Relaxed structures: P-3m1 La2O3(0001) on C2/c Lu2SiO5(10-1)

6 cells of La2O3(0001) on 1 of Lu2SiO5(10-1), with [1-100] along [010]; the film is strained by +4.1% and −3.4% in the plane and +0.0% along its normal. The learned potential PET-MAD placed the film on the substrate, for up to three pairs of terminations. DFT then relaxed up to 6 Å on each side of the interface, with the rest of the substrate held and the rest of the film rigid, and the same atoms of each slab alone.

The strained slab of P-3m1 La2O3(0001) alone (36 La and 54 O atoms), relaxed in r2SCAN+rVV10:
90
Lattice="6.5639 0 0 0 12.253 0 0 0 30.24" pbc="T T F"
O 0.019 1.956 6.961
O 0.019 6.023 6.96
O 3.301 8.083 6.961
O 3.301 12.149 6.96
O 3.302 3.99 7.088
O 0.02 10.116 7.088
La 4.331 1.915 7.602
La 1.026 3.989 7.58
La 4.332 6.063 7.602
La 1.049 8.041 7.601
La 4.308 10.116 7.58
La 1.05 12.189 7.602
O 2.279 1.857 9.104
O 5.629 3.991 9.146
O 2.278 6.123 9.105
O 5.561 7.983 9.104
O 2.347 10.118 9.146
O 5.56 12.249 9.105
La 0.211 1.949 10.608
La 3.511 3.989 10.607
La 0.212 6.029 10.608
La 3.493 8.076 10.608
La 0.229 10.116 10.607
La 3.494 12.156 10.608
O 4.505 1.958 11.266
O 1.256 3.989 11.253
O 4.505 6.021 11.266
O 1.224 8.085 11.266
O 4.538 10.116 11.253
O 1.223 12.148 11.266
O 0.257 1.948 13.047
O 3.539 3.99 13.047
O 0.257 6.032 13.047
O 3.539 8.074 13.047
O 0.257 10.116 13.047
O 3.539 12.158 13.047
La 4.548 1.948 13.699
La 1.266 3.99 13.699
La 4.548 6.032 13.699
La 1.266 8.074 13.699
La 4.548 10.116 13.699
La 1.266 12.159 13.699
O 2.419 1.945 15.195
O 5.701 3.987 15.195
O 2.419 6.029 15.195
O 5.701 8.072 15.195
O 2.419 10.114 15.195
O 5.701 12.156 15.195
La 0.292 1.948 16.693
La 3.574 3.99 16.693
La 0.292 6.032 16.693
La 3.574 8.075 16.693
La 0.292 10.117 16.693
La 3.574 12.159 16.693
O 4.582 1.947 17.346
O 1.3 3.989 17.346
O 4.582 6.031 17.346
O 1.3 8.074 17.346
O 4.582 10.116 17.346
O 1.3 12.158 17.346
O 0.319 1.948 19.107
O 3.601 3.991 19.107
O 0.319 6.033 19.107
O 3.601 8.075 19.107
O 0.319 10.117 19.107
O 3.601 12.159 19.107
La 4.609 1.947 19.775
La 1.327 3.989 19.775
La 4.609 6.031 19.775
La 1.327 8.073 19.775
La 4.609 10.115 19.775
La 1.327 12.158 19.775
O 2.536 1.953 21.272
O 5.818 3.995 21.272
O 2.536 6.037 21.272
O 5.818 8.079 21.272
O 2.536 10.121 21.272
O 5.818 12.163 21.272
La 0.556 1.946 22.832
La 3.838 3.989 22.832
La 0.556 6.031 22.832
La 3.838 8.073 22.832
La 0.556 10.115 22.832
La 3.838 12.157 22.832
O 4.849 1.946 23.442
O 1.567 3.988 23.442
O 4.849 6.03 23.442
O 1.567 8.072 23.442
O 4.849 10.115 23.442
O 1.567 12.157 23.442
